Relaxed point defects in HfZr5N5 (C2/m)

Each is one defect in a periodic cell, named by the atoms that it adds and removes. Nearby atoms may have rearranged, and its site needn't be the most stable one. Unless it was free, the lattice is the bulk crystal's, which may come from another functional.

One interstitial Fe atom (FeHf6N30Zr30), relaxed in r2SCAN with the lattice free:
67
Lattice="-3.0741 -6.9135 -6.1507 6.1482 0 12.3015 -10.2793 0 -0.0017" pbc="T T T"
Zr -12.219 -4.647 -4.108
Zr -9.224 -4.615 -3.075
N -11.251 -4.623 -2.013
Zr -6.228 -4.647 -2.042
N -6.143 -2.355 -1.994
Zr -1.077 -2.327 -2.032
N -8.233 -4.622 -0.997
Zr -3.023 -4.632 -1.003
N -3.084 -2.353 -0.971
Zr -8.178 -2.323 -0.982
Hf -10.262 -4.63 -0.004
N -5.115 -4.63 -0.007
N -10.258 -2.317 0.008
Hf -5.111 -2.317 0.004
N -5.14 -0.017 0.05
Hf 0.012 -0.017 0.024
Zr -7.195 -4.624 0.983
N -2.009 -4.594 0.973
N -7.14 -2.325 0.998
Zr -2.07 -2.315 1.005
Zr -7.213 -0.017 1
N -2 -0.017 1.02
N -9.23 -4.592 1.995
Zr -4.017 -4.62 2.034
Zr -9.145 -2.3 2.043
N -4.121 -2.323 2.013
N -9.261 -0.017 2.003
Zr -4.008 -0.017 2.06
Zr -1.01 -4.579 3.077
Zr -6.149 -2.332 3.076
Zr -1.01 -0.017 3.077
Zr 1.997 -4.62 4.119
N -8.177 -2.323 4.138
Zr -3.154 -2.3 4.109
N -3.037 -0.017 4.148
Zr 1.988 -0.017 4.093
N -3.069 -4.592 4.156
Zr 0.051 -2.315 5.148
N -0.019 -0.017 5.133
Zr -5.104 -4.624 5.169
N -0.01 -4.594 5.18
N -5.159 -2.325 5.154
Zr -5.086 -0.017 5.152
Hf -7.187 -2.317 6.147
N -2.041 -2.317 6.144
N -7.159 -0.017 6.102
Hf -2.031 -0.017 6.129
N -7.183 -4.63 6.158
Hf -2.037 -4.63 6.155
N -4.066 -4.622 7.148
N 1.065 -2.353 7.124
Zr -4.121 -2.323 7.133
N -4.04 -0.017 7.141
Zr 1.005 -0.017 7.136
Zr 1.004 -4.632 7.156
N -6.156 -2.355 8.146
N -1.076 -0.017 8.14
N -1.047 -4.623 8.164
Zr -0.943 -2.327 8.185
Zr -6.089 -0.017 8.191
Zr 2.064 -2.368 9.227
Zr -3.075 -0.017 9.226
Fe 2.064 -0.017 9.227
N -5.075 -0.017 10.313
Zr -0.062 -0.017 10.261
N -2.11 -0.017 11.312
Zr 3.123 -0.017 11.318
